Relaxed structures: Fm-3m PrH2(110) on Cm AlGa3N4(010) [wurtzite (11-20)]

5 cells of PrH2(110) on 2 of AlGa3N4(010), with [001] along [001]; the film is strained by +4.9% and −1.2% in the plane and −0.3% along its normal. The learned potential PET-MAD placed the film on the substrate, for up to three pairs of terminations. DFT then relaxed up to 6 Å on each side of the interface, with the rest of the substrate held and the rest of the film rigid, and the same atoms of each slab alone.

The interface (24 Al, 72 Ga, 60 H, 96 N and 30 Pr atoms), relaxed in r2SCAN+rVV10:
282
Lattice="5.4754 0 0 0.0019 20.5485 0 0 0 43.2" pbc="T T F"
N 0.877 0.645 7.141
N 0.878 10.92 7.141
N 2.756 3.216 7.249
N 0.904 5.853 7.183
N 2.712 8.364 7.196
N 2.757 13.491 7.249
N 0.905 16.127 7.183
N 2.713 18.639 7.196
Ga 1.083 2.449 7.405
Ga 2.538 5.029 7.39
Al 1.093 7.612 7.424
Ga 2.558 10.172 7.393
Ga 1.083 12.723 7.405
Ga 2.539 15.303 7.39
Al 1.094 17.886 7.424
Ga 2.558 20.446 7.393
Ga 5.45 0.002 8.709
N 3.646 0.691 8.749
Al 3.665 2.589 8.742
Ga 5.462 5.155 8.71
Ga 3.67 7.72 8.72
Ga 5.451 10.276 8.709
N 3.647 10.965 8.749
Al 3.666 12.863 8.742
Ga 5.463 15.429 8.71
Ga 3.671 17.995 8.72
N 5.436 3.203 8.759
N 3.65 5.781 8.751
N 0.036 8.324 8.774
N 5.436 13.478 8.759
N 3.65 16.055 8.751
N 0.037 18.598 8.774
N 0.9 0.633 10.33
N 2.783 3.173 10.348
N 0.909 5.814 10.335
N 2.714 8.336 10.342
N 0.901 10.908 10.33
N 2.785 13.447 10.348
N 0.91 16.088 10.335
N 2.715 18.61 10.342
Ga 2.737 0.014 10.367
Ga 0.919 2.582 10.367
Ga 2.731 5.136 10.36
Al 0.922 7.716 10.366
Ga 2.739 10.288 10.367
Ga 0.92 12.856 10.367
Ga 2.732 15.41 10.36
Al 0.923 17.991 10.366
Ga 0 -0.001 11.923
N 3.658 0.689 11.923
Al 3.653 2.587 11.923
N 5.441 3.205 11.923
Ga 0.01 5.158 11.923
N 3.652 5.774 11.923
Ga 3.652 7.718 11.923
N 0.042 8.312 11.923
Ga 0.001 10.273 11.923
N 3.659 10.964 11.923
Al 3.654 12.861 11.923
N 5.442 13.48 11.923
Ga 0.011 15.432 11.923
N 3.653 16.049 11.923
Ga 3.653 17.992 11.923
N 0.042 18.586 11.923
Ga 2.747 0.021 13.504
N 0.914 0.637 13.504
Ga 0.914 2.581 13.504
N 2.779 3.175 13.504
Ga 2.738 5.136 13.504
N 0.921 5.827 13.504
Al 0.916 7.724 13.504
N 2.704 8.342 13.504
Ga 2.748 10.295 13.504
N 0.915 10.912 13.504
Ga 0.915 12.855 13.504
N 2.78 13.449 13.504
Ga 2.739 15.41 13.504
N 0.922 16.101 13.504
Al 0.917 17.998 13.504
N 2.704 18.617 13.504
Ga 0 -0.001 15.085
N 3.658 0.689 15.085
Al 3.653 2.587 15.085
N 5.441 3.205 15.085
Ga 0.01 5.158 15.085
N 3.652 5.774 15.085
Ga 3.652 7.718 15.085
N 0.042 8.312 15.085
Ga 0.001 10.273 15.085
N 3.659 10.964 15.085
Al 3.654 12.861 15.085
N 5.442 13.48 15.085
Ga 0.011 15.432 15.085
N 3.653 16.049 15.085
Ga 3.653 17.992 15.085
N 0.042 18.586 15.085
Ga 2.747 0.021 16.666
N 0.914 0.637 16.666
Ga 0.914 2.581 16.666
N 2.779 3.175 16.666
Ga 2.738 5.136 16.666
N 0.921 5.827 16.666
Al 0.916 7.724 16.666
N 2.704 8.342 16.666
Ga 2.748 10.295 16.666
N 0.915 10.912 16.666
Ga 0.915 12.855 16.666
N 2.78 13.449 16.666
Ga 2.739 15.41 16.666
N 0.922 16.101 16.666
Al 0.917 17.998 16.666
N 2.704 18.617 16.666
Ga 0 -0.001 18.246
N 3.658 0.689 18.246
Al 3.653 2.587 18.246
N 5.441 3.205 18.246
Ga 0.01 5.158 18.246
N 3.652 5.774 18.246
Ga 3.652 7.718 18.246
N 0.042 8.312 18.246
Ga 0.001 10.273 18.246
N 3.659 10.964 18.246
Al 3.654 12.861 18.246
N 5.442 13.48 18.246
Ga 0.011 15.432 18.246
N 3.653 16.049 18.246
Ga 3.653 17.992 18.246
N 0.042 18.586 18.246
Ga 2.725 0.015 19.83
N 0.893 0.64 19.83
Ga 0.915 2.584 19.806
N 2.769 3.177 19.808
Ga 2.735 5.14 19.834
N 0.915 5.818 19.84
Al 0.933 7.719 19.83
N 2.725 8.337 19.825
Ga 2.75 10.286 19.81
N 0.918 10.901 19.833
Ga 0.925 12.842 19.828
N 2.786 13.456 19.828
Ga 2.729 15.412 19.819
N 0.913 16.094 19.82
Al 0.911 17.994 19.816
N 2.7 18.613 19.832
N 3.591 0.678 21.443
Al 3.652 2.586 21.367
N 5.438 3.206 21.364
N 3.642 5.764 21.419
Ga 3.707 7.699 21.38
N 0.095 8.304 21.428
Ga 0.012 10.268 21.442
N 3.672 10.956 21.36
Al 3.69 12.848 21.386
N 0.008 13.465 21.425
Ga 5.455 15.416 21.376
N 3.624 16.051 21.405
Ga 3.634 18 21.442
N 0.017 18.59 21.364
Ga 5.415 20.537 21.381
Ga 0.004 5.163 21.451
Ga 0.936 2.577 22.901
N 2.786 3.193 22.935
Ga 2.742 10.268 22.915
Al 0.895 18.01 22.945
N 0.793 0.635 22.995
Ga 2.708 5.159 23.032
Al 1.015 7.699 23.01
N 2.809 8.325 22.977
N 0.914 10.896 23.037
Ga 1.007 12.832 23.024
N 2.857 13.449 23.003
Ga 2.677 15.413 22.963
N 0.86 16.115 22.951
N 2.687 18.596 23.044
Ga 2.617 20.541 23.035
N 0.879 5.795 23.066
Al 3.809 2.559 24.363
Ga 3.976 7.695 24.418
N 3.661 10.945 24.413
Al 3.958 12.757 24.403
Ga 5.248 15.455 24.404
N 5.46 18.639 24.43
Ga 5.125 20.514 24.431
N 0.049 3.088 24.492
N 3.562 5.829 24.621
N 0.289 8.28 24.64
N 0.144 13.581 24.604
N 3.456 15.932 24.626
N 3.376 0.757 24.676
Ga 5.413 10.262 24.748
Ga 5.362 5.033 24.781
Ga 3.688 17.894 24.754
H 3.335 3.379 25.785
H 0.359 16.237 25.84
H 3.341 8.376 25.899
H 0.283 0.325 25.984
H 3.397 12.906 26.032
Pr 1.529 2.26 26.241
Pr 1.847 6.56 26.237
Pr 1.938 14.632 26.223
Pr 2.286 10.488 26.315
Pr 1.503 18.885 26.326
H 1.543 12.588 27.345
H 1.636 4.371 27.442
H 2.092 16.681 27.413
H 1.893 0.288 27.634
H 1.704 8.496 27.633
H 3.214 2.335 28.11
Pr 4.593 4.412 28.14
H 3.303 6.45 28.105
H 3.336 14.554 28.122
H 0.425 14.706 28.079
Pr 4.41 0.239 28.23
H 0.263 2.283 28.172
H 0.38 6.437 28.161
Pr 4.723 8.524 28.195
H 0.529 10.522 28.232
Pr 4.781 12.533 28.181
Pr 4.459 16.721 28.178
H 3.191 18.758 28.204
H 3.399 10.587 28.323
H 0.297 18.696 28.279
H 0.478 4.383 30.047
H 0.437 0.251 30.058
H 3.124 0.263 30.135
H 3.177 4.364 30.063
H 0.54 8.479 30.116
H 3.241 8.468 30.057
H 0.563 12.58 30.113
H 3.236 12.592 30.057
H 0.469 16.679 30.057
H 3.154 16.703 30.089
Pr 1.821 2.321 30.173
Pr 1.858 6.418 30.163
Pr 1.885 10.536 30.214
Pr 1.858 14.636 30.169
Pr 1.809 18.738 30.206
Pr 4.582 0.255 32.047
H 0.467 2.312 32.037
H 3.216 2.312 32.038
Pr 4.583 4.365 32.047
H 0.467 6.421 32.037
H 3.216 6.422 32.038
Pr 4.583 8.475 32.047
H 0.467 10.531 32.037
H 3.217 10.531 32.038
Pr 4.583 12.584 32.047
H 0.468 14.641 32.037
H 3.217 14.641 32.038
Pr 4.584 16.694 32.047
H 0.468 18.75 32.037
H 3.217 18.751 32.038
H 0.506 0.259 34.05
H 0.507 4.368 34.05
H 0.507 8.478 34.05
H 0.507 12.588 34.05
H 0.508 16.698 34.05
H 3.18 0.256 34.05
Pr 1.845 2.311 34.088
H 3.18 4.366 34.05
Pr 1.845 6.42 34.088
H 3.18 8.475 34.05
Pr 1.846 10.53 34.088
H 3.181 12.585 34.05
Pr 1.846 14.64 34.088
H 3.181 16.695 34.05
Pr 1.846 18.749 34.088
Pr 4.582 0.251 35.854
Pr 4.582 4.361 35.854
Pr 4.582 8.471 35.854
Pr 4.583 12.581 35.854
Pr 4.583 16.69 35.854
H 0.373 2.302 36.059
H 3.309 2.303 36.07
H 0.374 6.412 36.059
H 3.31 6.412 36.07
H 0.374 10.522 36.059
H 3.31 10.522 36.07
H 0.374 14.631 36.059
H 3.31 14.632 36.07
H 0.375 18.741 36.059
H 3.311 18.741 36.07

The strained slab of Fm-3m PrH2(110) alone (60 H and 30 Pr atoms), relaxed in r2SCAN+rVV10:
90
Lattice="5.4754 0 0 0.0019 20.5485 0 0 0 24" pbc="T T F"
H 0.517 0.152 7.138
H 3.047 0.152 7.139
H 0.518 4.262 7.138
H 3.047 4.261 7.139
H 0.518 8.371 7.138
H 3.047 8.371 7.139
H 0.518 12.481 7.138
H 3.048 12.481 7.139
H 0.519 16.591 7.138
H 3.048 16.59 7.139
Pr 1.782 2.207 7.325
Pr 1.783 6.317 7.325
Pr 1.783 10.427 7.325
Pr 1.784 14.536 7.325
Pr 1.784 18.646 7.325
Pr 4.52 0.152 9.056
H 0.36 2.207 9.087
H 3.205 2.207 9.087
Pr 4.52 4.262 9.056
H 0.36 6.317 9.087
H 3.205 6.317 9.087
Pr 4.52 8.372 9.056
H 0.361 10.427 9.087
H 3.205 10.427 9.087
Pr 4.521 12.481 9.056
H 0.361 14.536 9.087
H 3.206 14.536 9.087
Pr 4.521 16.591 9.056
H 0.361 18.646 9.087
H 3.206 18.646 9.087
H 0.435 0.153 11.066
H 3.13 0.153 11.066
Pr 1.782 2.207 11.067
H 0.436 4.262 11.066
H 3.13 4.262 11.066
Pr 1.783 6.317 11.067
H 0.436 8.372 11.066
H 3.13 8.372 11.066
Pr 1.783 10.427 11.067
H 0.436 12.482 11.066
H 3.131 12.482 11.066
Pr 1.784 14.537 11.067
H 0.437 16.591 11.066
H 3.131 16.591 11.066
Pr 1.784 18.646 11.067
Pr 4.521 0.152 13.007
H 0.406 2.208 12.997
H 3.155 2.209 12.997
Pr 4.522 4.262 13.007
H 0.406 6.318 12.997
H 3.155 6.318 12.997
Pr 4.522 8.371 13.007
H 0.406 10.428 12.997
H 3.156 10.428 12.997
Pr 4.522 12.481 13.007
H 0.407 14.538 12.997
H 3.156 14.538 12.997
Pr 4.523 16.591 13.007
H 0.407 18.647 12.997
H 3.156 18.648 12.997
H 0.445 0.155 15.01
H 3.119 0.153 15.01
Pr 1.784 2.207 15.048
H 0.446 4.265 15.01
H 3.119 4.263 15.01
Pr 1.784 6.317 15.048
H 0.446 8.375 15.01
H 3.119 8.372 15.01
Pr 1.785 10.427 15.048
H 0.447 12.485 15.01
H 3.12 12.482 15.01
Pr 1.785 14.537 15.048
H 0.447 16.594 15.01
H 3.12 16.592 15.01
Pr 1.785 18.646 15.048
Pr 4.521 0.148 16.814
Pr 4.521 4.258 16.814
Pr 4.521 8.368 16.814
Pr 4.522 12.477 16.814
Pr 4.522 16.587 16.814
H 0.312 2.199 17.019
H 3.248 2.199 17.03
H 0.313 6.309 17.019
H 3.249 6.309 17.03
H 0.313 10.418 17.019
H 3.249 10.419 17.03
H 0.313 14.528 17.019
H 3.249 14.528 17.03
H 0.314 18.638 17.019
H 3.25 18.638 17.03
